Relaxed structures: I4/mmm In(101) on Pca21 Bi2MoO6(110)

10 cells of In(101) on 1 of Bi2MoO6(110), with [1-3-1] along [001]; the film is strained by +2.9% and −4.6% in the plane and +2.0% along its normal. The learned potential PET-MAD placed the film on the substrate, for up to three pairs of terminations. DFT then relaxed up to 6 Å on each side of the interface, with the rest of the substrate held and the rest of the film rigid, and the same atoms of each slab alone.

The interface (32 Bi, 50 In, 16 Mo and 96 O atoms), relaxed in r2SCAN+rVV10:
194
Lattice="5.4732 0 0 0 17.0845 0 0 0 48" pbc="T T F"
O 0.697 9.064 7.114
O 3.95 1.252 7.455
O 3.897 10.589 7.621
Bi 2.597 7.65 7.705
Bi 2.861 15.904 7.774
O 0.594 2.971 7.924
O 0.784 16.944 8.161
O 1.363 6.086 8.35
Mo 5.38 1.454 8.423
Mo 5.331 9.983 8.379
O 4.263 14.313 8.412
O 1.613 14.321 8.503
O 3.959 6.139 8.572
Bi 2.696 4.416 9.085
O 0.618 11.402 9.174
Bi 2.899 12.709 9.28
O 1.978 8.911 9.371
O 4.657 8.853 9.623
O 1.846 1.679 9.843
O 3.302 16.394 9.815
Bi 0.114 15.009 9.951
O 4.658 1.554 10.088
Bi 5.405 6.489 10.17
O 4.232 4.694 10.896
O 1.545 4.79 10.869
Mo 2.803 0.761 10.959
O 3.235 7.248 11.014
Mo 2.844 9.025 10.991
O 1.617 13.361 11.038
O 4.356 13.387 10.952
O 3.429 10.749 11.064
Bi 0.113 11.794 11.801
O 1.579 17.007 11.921
Bi 5.464 3.138 11.975
O 3.255 2.133 12.079
O 1.462 9.11 12.08
O 4.285 16.804 12.44
Bi 2.745 5.552 12.599
O 0.512 6.678 12.686
O 4.203 8.818 12.712
Bi 2.813 14.094 12.798
O 0.602 14.977 13.315
O 1.545 3.982 13.558
Mo 0.102 8.211 13.647
O 1.613 12.45 13.628
O 4.35 12.475 13.553
Mo 0.102 16.736 13.641
O 4.282 3.95 13.654
O 0.512 1.454 13.808
Bi 2.755 2.344 14.382
O 0.602 9.807 14.456
O 2.032 7.604 14.585
Bi 2.813 10.823 14.581
O 2.032 16.649 14.755
O 4.769 7.452 15.037
Bi 0.076 13.278 15.211
O 4.769 16.496 15.207
O 3.339 14.294 15.335
Bi 0.018 4.673 15.41
O 3.249 5.562 15.983
O 1.545 3.067 16.138
Mo 2.839 15.89 16.144
O 4.282 3.034 16.234
Mo 2.839 7.365 16.15
O 1.613 11.626 16.238
O 4.35 11.651 16.164
O 3.339 9.124 16.476
Bi 0.076 10.007 16.994
O 3.249 0.339 17.106
O 1.467 15.283 17.08
Bi 0.018 1.394 17.19
O 1.467 7.279 17.262
O 4.203 15.068 17.716
Bi 2.755 3.869 17.787
O 0.512 4.924 17.871
O 4.203 7.063 17.897
Bi 2.813 12.34 17.984
O 0.602 13.223 18.501
O 1.545 2.228 18.744
O 4.35 10.721 18.739
O 4.282 2.196 18.839
Mo 0.102 6.457 18.833
O 1.613 10.696 18.813
Mo 0.102 14.982 18.827
O 0.512 16.785 18.994
Bi 2.755 0.59 19.567
O 0.602 8.053 19.642
O 2.032 5.85 19.77
Bi 2.813 9.069 19.767
O 2.032 14.895 19.94
O 4.769 5.697 20.222
Bi 0.076 11.524 20.396
O 4.769 14.742 20.392
O 3.339 12.54 20.521
Bi 0.018 2.919 20.595
O 3.249 3.808 21.169
O 1.545 1.313 21.323
Mo 2.839 5.611 21.336
O 4.35 9.897 21.349
Mo 2.839 14.135 21.33
O 4.282 1.28 21.419
O 1.613 9.872 21.424
O 3.339 7.37 21.662
Bi 0.032 8.24 22.166
O 1.466 13.54 22.262
O 3.242 15.688 22.312
Bi 5.451 16.734 22.37
O 1.501 5.525 22.486
O 4.218 13.302 22.844
Bi 2.739 2.149 22.935
O 0.515 3.128 22.938
O 4.244 5.325 23.067
Bi 2.804 10.573 23.151
O 0.686 11.512 23.77
O 1.514 0.524 24.013
Mo 0.061 4.563 24.001
O 1.646 8.95 24.045
O 4.368 8.966 23.968
Mo 0.1 13.248 23.988
O 4.283 0.474 24.073
O 0.497 15.075 24.144
Bi 2.69 15.888 24.727
O 1.942 3.724 24.932
O 0.607 6.021 25.025
Bi 2.873 7.365 25.032
O 4.623 3.665 25.208
O 2.013 13.339 25.25
O 4.689 13.077 25.502
Bi 0.172 9.657 25.674
Bi 0.035 1.063 25.759
O 3.35 10.819 25.957
O 4.381 8.034 26.502
Mo 2.702 3.729 26.551
O 1.558 8.056 26.599
Mo 2.772 12.391 26.565
O 4.269 16.504 26.631
O 1.508 16.575 26.59
O 3.425 2.096 26.947
O 3.418 5.341 26.917
Bi 0.169 6.483 27.226
Bi 0.094 14.899 27.42
O 1.349 11.907 27.512
O 1.297 3.716 27.577
O 3.578 13.437 27.823
In 2.879 0.251 28.169
In 1.244 11.75 29.835
In 2.465 14.494 29.823
In 1.453 8.533 29.937
In 1.178 1.796 30.062
In 4.081 3.427 30.137
In 4.033 10.395 30.145
In 5.043 16.212 30.117
In 1.446 5.105 30.235
In 4.151 6.931 30.187
In 3.252 1.632 32.634
In 0.473 13.744 32.573
In 3.251 12.146 32.725
In 3.239 15.412 32.724
In 0.514 0.022 32.818
In 0.545 3.39 32.84
In 3.339 5.167 32.843
In 0.616 6.967 32.816
In 3.346 8.681 32.775
In 0.607 10.358 32.783
In 2.255 0.21 35.519
In 4.992 1.919 35.519
In 2.255 3.627 35.519
In 4.992 5.336 35.519
In 2.255 7.044 35.519
In 4.992 8.753 35.519
In 2.255 10.461 35.519
In 4.992 12.169 35.519
In 2.255 13.878 35.519
In 4.992 15.586 35.519
In 4.085 0.241 38.197
In 1.348 1.95 38.197
In 4.085 3.658 38.197
In 1.348 5.366 38.197
In 4.085 7.075 38.197
In 1.348 8.783 38.197
In 4.085 10.492 38.197
In 1.348 12.2 38.197
In 4.085 13.909 38.197
In 1.348 15.617 38.197
In 0.491 0.239 40.923
In 3.228 1.948 40.923
In 0.491 3.656 40.923
In 3.228 5.365 40.923
In 0.491 7.073 40.923
In 3.228 8.782 40.923
In 0.491 10.49 40.923
In 3.228 12.199 40.923
In 0.491 13.907 40.923
In 3.228 15.615 40.923

The slab of Pca21 Bi2MoO6(110) alone (32 Bi, 16 Mo and 96 O atoms), relaxed in r2SCAN+rVV10:
144
Lattice="5.4732 0 0 0 17.0845 0 0 0 34.56" pbc="T T F"
O 0.697 9.064 6.906
O 3.95 1.252 7.247
O 3.897 10.589 7.414
Bi 2.597 7.65 7.497
Bi 2.861 15.904 7.566
O 0.594 2.971 7.716
O 0.784 16.944 7.953
O 1.363 6.086 8.142
Mo 5.38 1.454 8.215
Mo 5.331 9.983 8.171
O 4.263 14.313 8.204
O 1.613 14.321 8.295
O 3.959 6.139 8.364
Bi 2.696 4.416 8.877
O 0.618 11.402 8.966
Bi 2.899 12.709 9.072
O 1.978 8.911 9.163
O 4.657 8.853 9.415
O 1.846 1.679 9.635
O 3.302 16.394 9.607
Bi 0.114 15.009 9.743
O 4.658 1.554 9.88
Bi 5.405 6.489 9.962
O 4.232 4.694 10.689
O 1.545 4.79 10.661
O 4.356 13.387 10.744
Mo 2.803 0.761 10.752
O 3.235 7.248 10.806
Mo 2.844 9.025 10.783
O 1.617 13.361 10.83
O 3.429 10.749 10.856
Bi 0.113 11.794 11.593
O 1.579 17.007 11.713
Bi 5.464 3.138 11.767
O 3.255 2.133 11.872
O 1.462 9.11 11.872
O 4.285 16.804 12.232
Bi 2.745 5.552 12.392
O 0.512 6.678 12.478
O 4.203 8.818 12.504
Bi 2.813 14.094 12.59
O 0.602 14.977 13.107
O 1.545 3.982 13.35
O 4.35 12.475 13.345
O 4.282 3.95 13.446
Mo 0.102 8.211 13.44
O 1.613 12.45 13.42
Mo 0.102 16.736 13.434
O 0.512 1.454 13.6
Bi 2.755 2.344 14.174
O 0.602 9.807 14.248
O 2.032 7.604 14.377
Bi 2.813 10.823 14.373
O 2.032 16.649 14.547
O 4.769 7.452 14.829
Bi 0.076 13.278 15.003
O 4.769 16.496 14.999
O 3.339 14.294 15.128
Bi 0.018 4.673 15.202
O 3.249 5.562 15.775
O 1.545 3.067 15.93
Mo 2.839 7.365 15.942
Mo 2.839 15.89 15.936
O 4.282 3.034 16.026
O 1.613 11.626 16.03
O 4.35 11.651 15.956
O 3.339 9.124 16.268
Bi 0.076 10.007 16.786
O 3.249 0.339 16.898
O 1.467 15.283 16.872
Bi 0.018 1.394 16.982
O 1.467 7.279 17.054
O 4.203 15.068 17.508
Bi 2.755 3.869 17.579
O 0.512 4.924 17.663
O 4.203 7.063 17.689
Bi 2.813 12.34 17.776
O 0.602 13.223 18.293
O 1.545 2.228 18.536
O 4.35 10.721 18.531
O 4.282 2.196 18.631
Mo 0.102 6.457 18.625
O 1.613 10.696 18.605
Mo 0.102 14.982 18.619
O 0.512 16.785 18.786
Bi 2.755 0.59 19.36
O 0.602 8.053 19.434
O 2.032 5.85 19.562
Bi 2.813 9.069 19.559
O 2.032 14.895 19.732
O 4.769 5.697 20.015
Bi 0.076 11.524 20.188
O 4.769 14.742 20.185
O 3.339 12.54 20.313
Bi 0.018 2.919 20.387
O 3.249 3.808 20.961
O 1.545 1.313 21.116
Mo 2.839 5.611 21.128
O 4.35 9.897 21.142
Mo 2.839 14.135 21.122
O 4.282 1.28 21.211
O 1.613 9.872 21.216
O 3.339 7.37 21.454
Bi 0.04 8.236 21.958
O 1.489 13.455 22.056
O 3.267 15.644 22.068
Bi 0.019 16.809 22.167
O 1.54 5.543 22.318
O 0.527 3.128 22.689
O 4.203 13.221 22.704
Bi 2.725 2.133 22.798
O 4.308 5.329 22.859
Bi 2.832 10.547 22.964
O 4.35 8.966 23.735
O 0.698 11.58 23.711
O 0.534 15.076 23.727
Mo 0.061 4.489 23.821
O 1.619 8.949 23.824
Mo 0.119 13.307 23.776
O 4.296 0.464 23.902
O 1.502 0.563 23.875
Bi 2.676 15.838 24.598
O 1.916 3.68 24.684
Bi 2.85 7.335 24.816
O 4.57 3.557 24.917
O 0.564 5.928 24.964
O 1.957 13.482 25.133
O 4.742 13.422 25.397
Bi 0.163 9.623 25.479
O 3.36 10.931 25.616
Bi 5.448 0.837 25.676
O 1.221 16.18 26.181
Mo 2.641 3.796 26.349
O 4.346 8.011 26.264
O 1.525 8.008 26.355
Mo 2.612 12.36 26.395
O 4.104 16.255 26.412
O 3.544 5.371 26.611
O 3.309 2.271 26.847
Bi 0.115 6.434 27.008
O 1.168 11.78 27.149
Bi 5.322 14.699 27.083
O 1.211 4.042 27.312
O 3.455 13.295 27.654

The strained slab of I4/mmm In(101) alone (50 In atoms), relaxed in r2SCAN+rVV10:
50
Lattice="5.4732 0 0 0 17.0845 0 0 0 24" pbc="T T F"
In 4.125 0.054 6.536
In 1.388 1.759 6.535
In 4.124 3.467 6.535
In 1.387 5.174 6.537
In 4.124 6.883 6.536
In 1.389 8.592 6.537
In 4.127 10.3 6.54
In 1.391 12.012 6.547
In 4.127 13.721 6.545
In 1.39 15.432 6.538
In 0.542 0.066 9.263
In 3.278 1.772 9.262
In 0.54 3.479 9.263
In 3.278 5.186 9.262
In 0.543 6.895 9.262
In 3.282 8.601 9.263
In 0.547 10.311 9.265
In 3.285 12.019 9.266
In 0.546 13.734 9.267
In 3.28 15.441 9.264
In 2.361 0.09 11.999
In 5.097 1.798 11.999
In 2.361 3.506 11.999
In 5.097 5.215 11.999
In 2.361 6.923 11.999
In 5.097 8.632 11.999
In 2.361 10.34 11.999
In 5.097 12.049 11.999
In 2.361 13.757 11.999
In 5.097 15.466 11.999
In 4.19 0.12 14.677
In 1.454 1.829 14.677
In 4.19 3.537 14.677
In 1.454 5.246 14.677
In 4.19 6.954 14.677
In 1.454 8.663 14.677
In 4.19 10.371 14.677
In 1.454 12.08 14.677
In 4.19 13.788 14.677
In 1.454 15.497 14.677
In 0.596 0.119 17.403
In 3.333 1.827 17.403
In 0.596 3.536 17.403
In 3.333 5.244 17.403
In 0.596 6.953 17.403
In 3.333 8.661 17.403
In 0.596 10.369 17.403
In 3.333 12.078 17.403
In 0.596 13.786 17.403
In 3.333 15.495 17.403

The interface (32 Bi, 50 In, 16 Mo and 96 O atoms), relaxed in r2SCAN+rVV10:
194
Lattice="5.4732 0 0 0 17.0845 0 0 0 48" pbc="T T F"
O 1.805 2.873 7.001
O 1.333 10.657 7.273
O 4.07 1.402 7.509
Bi 0.335 16.858 7.609
Bi 0.067 8.243 7.805
O 3.534 12.231 7.919
Mo 2.729 2.27 8.299
O 3.454 9.214 8.331
Mo 2.614 10.861 8.424
O 1.478 6.676 8.465
O 1.589 15.297 8.512
O 4.325 6.662 8.567
O 4.453 15.603 8.573
O 1.447 1.08 9.038
O 3.134 3.727 9.241
Bi 0.144 13.782 9.242
Bi 0.145 5.052 9.347
O 0.622 8.838 9.783
O 1.664 11.3 9.923
Bi 2.816 7.371 9.983
O 4.088 1.37 10.127
O 4.311 10.909 10.184
Bi 2.829 15.921 10.229
O 0.536 16.68 10.945
O 0.656 3.071 10.96
O 1.565 5.706 10.973
O 1.555 14.162 10.998
O 4.313 14.228 10.951
Mo 0.053 1.351 11.127
O 4.324 5.653 11.068
Mo 0.134 10.173 11.07
Bi 2.773 4.098 11.814
Bi 2.791 12.569 12.032
O 2.004 9.34 12.055
O 0.561 11.595 12.13
O 2.045 1.321 12.217
O 4.746 9.188 12.281
O 4.786 1.287 12.736
Bi 0.076 15.032 12.666
O 3.339 16.048 12.79
Bi 0.018 6.427 12.865
O 3.249 7.316 13.438
Mo 2.839 0.559 13.599
O 1.545 4.821 13.593
Mo 2.839 9.119 13.605
O 4.35 13.405 13.619
O 4.282 4.788 13.689
O 1.613 13.38 13.693
O 3.339 10.878 13.931
Bi 0.076 11.761 14.448
O 1.467 17.037 14.535
O 3.249 2.093 14.561
Bi 0.018 3.148 14.645
O 1.467 9.033 14.716
Bi 2.755 5.623 15.242
O 4.203 16.822 15.171
O 0.512 6.678 15.326
O 4.203 8.818 15.352
Bi 2.813 14.094 15.439
O 0.602 14.977 15.956
O 1.545 3.982 16.198
O 4.35 12.475 16.194
O 4.282 3.95 16.294
Mo 0.102 8.211 16.288
O 1.613 12.45 16.268
Mo 0.102 16.736 16.282
O 0.512 1.454 16.449
Bi 2.755 2.344 17.022
O 0.602 9.807 17.097
O 2.032 7.604 17.225
Bi 2.813 10.823 17.221
O 2.032 16.649 17.395
O 4.769 7.452 17.677
O 4.769 16.496 17.848
Bi 0.076 13.278 17.851
O 3.339 14.294 17.976
Bi 0.018 4.673 18.05
O 3.249 5.562 18.624
O 1.545 3.067 18.778
Mo 2.839 7.365 18.791
O 4.35 11.651 18.804
Mo 2.839 15.89 18.785
O 4.282 3.034 18.874
O 1.613 11.626 18.879
O 3.339 9.124 19.117
Bi 0.076 10.007 19.634
O 3.249 0.339 19.746
O 1.467 15.283 19.72
Bi 0.018 1.394 19.831
O 1.467 7.279 19.902
Bi 2.755 3.869 20.428
O 4.203 15.068 20.356
O 0.512 4.924 20.512
O 4.203 7.063 20.538
Bi 2.813 12.34 20.624
O 0.602 13.223 21.142
O 1.545 2.228 21.384
O 4.35 10.721 21.379
O 4.282 2.196 21.48
Mo 0.102 6.457 21.474
O 1.613 10.696 21.454
Mo 0.102 14.982 21.468
O 0.512 16.785 21.635
Bi 2.751 0.577 22.165
O 0.642 8.032 22.321
Bi 2.788 9.085 22.392
O 2.013 5.708 22.496
O 1.947 14.909 22.826
O 4.768 5.711 22.869
Bi 0.057 11.565 23.001
O 3.299 12.506 22.983
O 4.695 14.757 23.008
Bi 0.066 2.9 23.229
O 1.612 1.308 23.99
Mo 2.895 5.64 24.028
Mo 2.889 13.98 24.005
O 4.347 1.268 24.079
O 3.446 3.888 24.088
O 1.607 9.905 24.087
O 4.334 9.952 24.078
O 3.321 7.451 24.208
Bi 5.466 8.212 24.816
O 1.641 13.189 24.982
Bi 0.137 16.757 25.063
O 1.597 5.607 25.217
O 4.47 12.86 25.155
O 3.394 15.303 25.238
Bi 2.918 1.976 25.692
O 0.523 3.17 25.682
Bi 2.796 10.517 25.769
O 4.484 5.835 25.868
O 1.64 0.354 26.535
O 4.3 0.376 26.618
O 4.199 8.902 26.625
Mo 5.465 13.185 26.607
Mo 0.042 4.581 26.663
O 1.474 8.97 26.685
O 0.709 14.818 26.843
O 0.85 11.691 27.095
Bi 2.911 15.938 27.316
Bi 2.806 7.303 27.465
O 4.344 3.826 27.756
O 1.261 5.17 27.837
O 4.181 13.22 27.836
In 0.049 9.732 28.264
In 4.489 3.163 29.94
In 1.874 1.368 30.126
In 1.755 4.719 30.123
In 4.68 6.618 30.149
In 4.378 12.972 30.108
In 4.693 16.76 30.192
In 1.945 8.266 30.309
In 1.726 11.415 30.316
In 1.622 14.706 30.428
In 3.828 4.627 32.845
In 3.811 8.048 32.844
In 3.85 14.803 32.833
In 3.825 1.227 32.867
In 1.07 2.878 32.912
In 1.072 6.304 32.901
In 1.002 9.681 32.917
In 3.797 11.362 32.88
In 1.101 16.605 32.93
In 1.038 13.06 33.035
In 0.103 1.145 35.638
In 2.84 2.853 35.638
In 0.103 4.562 35.638
In 2.84 6.27 35.638
In 0.103 7.979 35.638
In 2.84 9.687 35.638
In 0.103 11.396 35.638
In 2.84 13.104 35.638
In 0.103 14.812 35.638
In 2.84 16.521 35.638
In 1.933 1.176 38.315
In 4.669 2.884 38.315
In 1.933 4.593 38.315
In 4.669 6.301 38.315
In 1.933 8.009 38.315
In 4.669 9.718 38.315
In 1.933 11.426 38.315
In 4.669 13.135 38.315
In 1.933 14.843 38.315
In 4.669 16.552 38.315
In 3.812 1.174 41.041
In 1.076 2.882 41.041
In 3.812 4.591 41.041
In 1.076 6.299 41.041
In 3.812 8.008 41.041
In 1.076 9.716 41.041
In 3.812 11.425 41.041
In 1.076 13.133 41.041
In 3.812 14.841 41.041
In 1.076 16.55 41.041

The slab of Pca21 Bi2MoO6(110) alone (32 Bi, 16 Mo and 96 O atoms), relaxed in r2SCAN+rVV10:
144
Lattice="5.4732 0 0 0 17.0845 0 0 0 34.56" pbc="T T F"
O 1.805 2.873 6.8
O 1.333 10.657 7.072
O 4.07 1.402 7.308
Bi 0.335 16.858 7.408
Bi 0.067 8.243 7.603
O 3.534 12.231 7.718
Mo 2.729 2.27 8.098
O 3.454 9.214 8.13
Mo 2.614 10.861 8.223
O 1.478 6.676 8.264
O 1.589 15.297 8.311
O 4.325 6.662 8.366
O 4.453 15.603 8.372
O 1.447 1.08 8.837
O 3.134 3.727 9.04
Bi 0.144 13.782 9.041
Bi 0.145 5.052 9.146
O 0.622 8.838 9.582
O 1.664 11.3 9.722
Bi 2.816 7.371 9.782
O 4.088 1.37 9.926
O 4.311 10.909 9.983
Bi 2.829 15.921 10.028
O 0.536 16.68 10.744
O 0.656 3.071 10.759
O 1.565 5.706 10.772
O 1.555 14.162 10.797
O 4.313 14.228 10.75
Mo 0.053 1.351 10.925
O 4.324 5.653 10.867
Mo 0.134 10.173 10.869
Bi 2.773 4.098 11.613
Bi 2.791 12.569 11.831
O 2.004 9.34 11.854
O 0.561 11.595 11.929
O 2.045 1.321 12.016
O 4.746 9.188 12.08
O 4.786 1.287 12.534
Bi 0.076 15.032 12.464
O 3.339 16.048 12.589
Bi 0.018 6.427 12.664
O 3.249 7.316 13.237
Mo 2.839 0.559 13.398
O 1.545 4.821 13.392
Mo 2.839 9.119 13.404
O 4.35 13.405 13.418
O 4.282 4.788 13.488
O 1.613 13.38 13.492
O 3.339 10.878 13.73
Bi 0.076 11.761 14.247
O 1.467 17.037 14.334
O 3.249 2.093 14.36
Bi 0.018 3.148 14.444
O 1.467 9.033 14.515
Bi 2.755 5.623 15.041
O 4.203 16.822 14.97
O 0.512 6.678 15.125
O 4.203 8.818 15.151
Bi 2.813 14.094 15.238
O 0.602 14.977 15.755
O 1.545 3.982 15.997
O 4.35 12.475 15.993
O 4.282 3.95 16.093
Mo 0.102 8.211 16.087
O 1.613 12.45 16.067
Mo 0.102 16.736 16.081
O 0.512 1.454 16.248
Bi 2.755 2.344 16.821
O 0.602 9.807 16.895
O 2.032 7.604 17.024
Bi 2.813 10.823 17.02
O 2.032 16.649 17.194
O 4.769 7.452 17.477
O 4.769 16.496 17.646
Bi 0.076 13.278 17.65
Bi 0.018 4.673 17.849
O 3.339 14.294 17.775
O 3.249 5.562 18.423
O 1.545 3.067 18.577
Mo 2.839 7.365 18.59
O 4.35 11.651 18.603
Mo 2.839 15.89 18.584
O 4.282 3.034 18.673
O 1.613 11.626 18.678
O 3.339 9.124 18.916
Bi 0.076 10.007 19.433
O 3.249 0.339 19.545
O 1.467 15.283 19.519
Bi 0.018 1.394 19.63
O 1.467 7.279 19.701
Bi 2.755 3.869 20.227
O 4.203 15.068 20.155
O 0.512 4.924 20.311
O 4.203 7.063 20.337
Bi 2.813 12.34 20.423
O 0.602 13.223 20.941
O 1.545 2.228 21.183
O 4.35 10.721 21.178
O 4.282 2.196 21.279
Mo 0.102 6.457 21.273
O 1.613 10.696 21.253
Mo 0.102 14.982 21.267
O 0.512 16.785 21.433
Bi 2.751 0.59 22.003
O 0.701 7.976 22.07
Bi 2.844 9.16 22.204
O 1.882 5.537 22.463
O 4.707 5.67 22.622
O 2.007 14.907 22.606
O 3.306 12.504 22.74
O 4.738 14.764 22.813
Bi 0.053 11.559 22.871
Bi 0.078 2.875 23.069
O 1.6 1.333 23.784
O 3.34 7.441 23.822
Mo 2.876 13.923 23.81
O 4.325 1.28 23.905
Mo 2.942 5.66 23.856
O 1.618 9.924 23.91
O 4.325 9.981 23.913
O 3.5 3.938 24.042
Bi 0.034 8.186 24.667
O 1.593 13.162 24.697
O 4.432 12.814 24.922
Bi 0.079 16.713 24.896
O 3.362 15.243 25.101
O 1.812 5.866 25.292
O 0.622 3.31 25.53
Bi 2.881 1.954 25.554
O 4.487 5.986 25.63
Bi 2.807 10.338 25.673
O 1.588 0.323 26.32
O 4.105 8.655 26.277
O 4.232 0.298 26.433
O 1.511 8.635 26.358
Mo 5.357 13.206 26.447
Mo 5.369 4.612 26.537
O 0.743 14.83 26.57
O 0.771 11.8 26.937
Bi 2.78 7.061 26.964
Bi 2.808 15.842 27.085
O 4.052 3.865 27.358
O 4.054 13.419 27.571
O 0.92 5.308 27.76
